Relaxed point defects in BeSi2Co2Fe (Cmmm)

Each is one defect in a periodic cell, named by the atoms that it adds and removes. Nearby atoms may have rearranged, and its site needn't be the most stable one. Unless it was free, the lattice is the bulk crystal's, which may come from another functional.

One interstitial H atom (Be7Co14Fe7HSi14, net moment 3.4 μB), relaxed in r2SCAN with the lattice free:
43
Lattice="-7.5368 0 2.7512 -16.9552 -5.6634 11.0119 -16.9552 5.6634 11.012" pbc="T T T"
Be -7.572 -0.032 2.96
Fe -9.471 -0.036 4.13
Si -9.46 -1.854 5.506
Be -11.349 -0.036 5.504
Si -9.46 1.783 5.506
Co -11.338 -1.967 6.88
Fe -13.212 -0.036 6.886
Co -11.338 1.896 6.88
Be -15.115 -0.036 8.248
Si -13.223 -1.861 8.254
Si -13.223 1.789 8.254
Co -16.991 -3.777 9.629
Co -15.107 -1.967 9.627
Fe -16.991 -0.036 9.629
Co -15.108 1.896 9.628
Co -16.991 3.709 9.629
Si -18.881 -3.883 11.012
Si -16.985 -1.854 11.001
Be -18.867 -0.036 11.01
Si -16.985 1.783 11.001
Si -18.883 3.811 11.014
Co -20.767 -3.784 12.384
Fe -20.77 -0.036 12.373
Co -20.767 3.711 12.385
Si -22.639 -3.876 13.771
Be -22.633 -0.036 13.754
Si -22.638 3.803 13.773
Co -24.527 -3.765 15.147
Co -26.411 -1.97 15.124
Fe -24.512 -0.036 15.128
Co -26.411 1.899 15.123
Co -24.527 3.693 15.147
Be -26.41 -0.032 16.299
Si -28.299 -1.86 16.498
Si -28.298 1.787 16.5
Co -30.17 -1.952 17.885
Fe -28.242 -0.037 17.885
Co -30.17 1.879 17.886
Si -32.055 -1.853 19.257
Be -30.178 -0.036 19.266
Si -32.056 1.78 19.258
H -33.946 -0.076 20.641
Fe -32.114 -0.037 20.646
